Relaxed structures from a DFT study of the gas-phase silylation Ir(CH2CHCH2)(CO)3 + SiH4 → Ir(SiH3)(CO)3 + CH3CHCH2

They can include metastable forms and fragments. Learned potentials proposed many of the starting structures.

The products' complex (6 C, 9 H, 1 Ir, 3 O and 1 Si atoms, singlet), relaxed in ωB97X-D3(BJ):
20
pbc="F F F"
Ir 0.857 0.285 -0.185
C -2.139 1.101 0.578
H -2.03 1.96 -0.102
H -3.202 0.805 0.567
C -1.269 -0.064 0.155
H -1.406 -0.949 0.79
C -0.956 -0.319 -1.222
H -1.301 0.397 -1.976
H -0.905 -1.35 -1.58
C 0.561 2.149 -0.773
O 0.404 3.219 -1.122
C 2.308 -0.128 -1.407
O 3.153 -0.413 -2.118
C 1.553 0.677 1.573
O 1.937 0.883 2.628
Si 1.062 -2.018 0.524
H 0.024 -2.862 -0.135
H -1.898 1.44 1.597
H 0.862 -2.179 1.993
H 2.384 -2.634 0.215

An intermediate (6 C, 9 H, 1 Ir, 3 O and 1 Si atoms, singlet), relaxed in ωB97X-D3(BJ):
20
pbc="F F F"
Ir 0.22 0.882 0.617
C -0.779 -0.863 -0.207
H -1.406 -0.567 -1.064
H -1.466 -1.278 0.548
C 0.191 -1.917 -0.636
H 0.804 -1.67 -1.512
C 0.376 -3.093 -0.028
H 1.118 -3.812 -0.388
H -0.212 -3.381 0.852
C 0.839 -0.329 2.075
O 1.216 -1.079 2.834
C -1.551 1.462 1.245
O -2.608 1.775 1.516
C 1.228 2.493 1.026
O 1.838 3.437 1.196
Si -0.24 1.744 -1.575
H -1.699 1.991 -1.769
H 0.447 3.035 -1.873
H 0.17 0.779 -2.629
H 1.511 0.392 -0.227
